Relaxed crystal structures

Ca3Pd2 (R-3), relaxed in BEEF-vdW:
{"group": "R-3", "cell": {"a": 9.022, "c": 17.233}, "sites": [["Ca", "3a", 0, 0, 0], ["Ca", "6c", 0, 0, 0.2023], ["Ca", "18f", 0.0097, 0.2591, 0.5927], ["Pd", "18f", 0.0214, 0.6118, 0.5678]]}

CaPd (Pm-3m), relaxed in BEEF-vdW:
{"group": "Pm-3m", "cell": {"a": 3.571}, "sites": [["Ca", "1a", 0, 0, 0], ["Pd", "1b", 0.5, 0.5, 0.5]]}
